Relaxed structures: Pa-3 MgTe2(100) on Fm-3m Rb2SnCl6(100)

1 cell of MgTe2(100) on 1 of Rb2SnCl6(100), with [010] along [011]; the film is strained by +0.6% and +0.6% in the plane and −0.3% along its normal. The learned potential PET-MAD placed the film on the substrate, for up to three pairs of terminations. DFT then relaxed up to 6 Å on each side of the interface, with the rest of the substrate held and the rest of the film rigid, and the same atoms of each slab alone.

The interface (24 Cl, 14 Mg, 8 Rb, 4 Sn and 28 Te atoms), relaxed in r2SCAN+rVV10:
78
Lattice="7.087 0 0 0 7.087 0 0 0 57.6" pbc="T T F"
Cl 3.537 3.537 6.506
Rb 3.535 0.002 6.922
Cl 1.82 1.81 9.007
Cl 5.266 1.808 9
Sn 3.545 3.539 8.971
Cl 1.823 5.269 9.004
Cl 5.266 5.269 8.996
Cl 3.549 3.543 11.422
Rb 0.003 3.543 11.493
Rb 3.546 7.085 11.565
Cl 7.085 7.086 11.589
Sn 0 0 14.035
Cl 1.728 1.728 14.035
Cl 5.359 1.728 14.035
Cl 1.728 5.359 14.035
Cl 5.359 5.359 14.035
Cl 0 0 16.479
Rb 3.543 0 16.541
Rb 0 3.543 16.541
Cl 3.543 3.543 16.604
Cl 1.816 1.816 19.047
Cl 5.271 1.816 19.047
Sn 3.543 3.543 19.047
Cl 1.816 5.271 19.047
Cl 5.271 5.271 19.047
Rb 0.007 3.54 21.523
Cl 3.536 3.555 21.493
Cl 0.068 7.034 21.616
Rb 3.539 7.074 21.572
Cl 5.34 1.692 23.936
Sn 0.027 0.011 24.057
Cl 1.703 1.762 24.067
Cl 5.327 5.432 24.07
Cl 1.684 5.341 24.169
Rb 6.693 3.468 26.121
Cl 0.022 0.137 26.609
Te 3.805 0.899 28.278
Te 2 4.41 28.445
Mg 1.117 0.021 29.082
Mg 4.484 3.477 29.51
Te 5.394 6.314 29.839
Te 0.29 2.748 29.881
Te 1.816 6.251 31.857
Te 3.74 2.621 32.041
Mg 1.004 3.501 32.695
Mg 4.596 6.973 32.664
Te 0.237 0.736 33.504
Te 5.381 4.283 33.505
Te 3.779 0.734 35.434
Te 1.839 4.286 35.432
Mg 4.583 3.477 36.23
Mg 1.037 7.02 36.224
Te 0.238 2.675 37.012
Te 5.383 6.22 37.02
Te 3.78 2.675 38.948
Te 1.839 6.219 38.943
Mg 1.035 3.481 39.733
Mg 4.58 7.022 39.737
Te 0.237 0.736 40.528
Te 5.381 4.283 40.529
Te 3.779 0.734 42.459
Te 1.839 4.286 42.457
Mg 1.037 7.02 43.248
Mg 4.583 3.477 43.254
Te 0.238 2.675 44.037
Te 5.383 6.22 44.045
Te 3.78 2.675 45.972
Te 1.839 6.219 45.967
Mg 1.083 3.509 46.798
Mg 4.538 7.051 46.802
Te 0.215 0.772 47.479
Te 5.407 4.315 47.48
Te 3.779 0.657 49.623
Te 1.847 4.199 49.617
Mg 4.728 3.442 50.066
Mg 0.895 6.981 50.066
Te 0.205 2.531 51.122
Te 5.417 6.074 51.128

The strained slab of Pa-3 MgTe2(100) alone (14 Mg and 28 Te atoms), relaxed in r2SCAN+rVV10:
42
Lattice="7.087 0 0 0 7.087 0 0 0 35.84" pbc="T T F"
Te 3.77 0.894 6.49
Te 1.833 4.438 6.49
Mg 1.202 -0.001 7.565
Mg 4.4 3.542 7.567
Te 0.227 2.773 8.033
Te 5.376 6.316 8.033
Te 3.742 2.668 10.166
Te 1.86 6.211 10.163
Mg 0.985 3.471 10.851
Mg 4.615 7.014 10.851
Te 0.229 0.749 11.686
Te 5.373 4.296 11.687
Te 3.771 0.747 13.616
Te 1.831 4.299 13.615
Mg 4.575 3.489 14.412
Mg 1.029 7.033 14.406
Te 0.23 2.688 15.194
Te 5.375 6.233 15.202
Te 3.771 2.688 17.13
Te 1.831 6.232 17.125
Mg 1.027 3.494 17.915
Mg 4.572 7.035 17.919
Te 0.229 0.749 18.71
Te 5.373 4.296 18.711
Te 3.771 0.747 20.641
Te 1.831 4.299 20.639
Mg 4.575 3.489 21.436
Mg 1.029 7.033 21.431
Te 0.23 2.688 22.219
Te 5.375 6.233 22.227
Te 1.831 6.232 24.149
Te 3.771 2.688 24.154
Mg 1.075 3.522 24.98
Mg 4.53 7.064 24.985
Te 0.207 0.785 25.661
Te 5.399 4.328 25.662
Te 3.77 0.67 27.805
Te 1.839 4.212 27.799
Mg 4.719 3.455 28.249
Mg 0.887 6.994 28.248
Te 0.197 2.544 29.304
Te 5.409 6.087 29.311
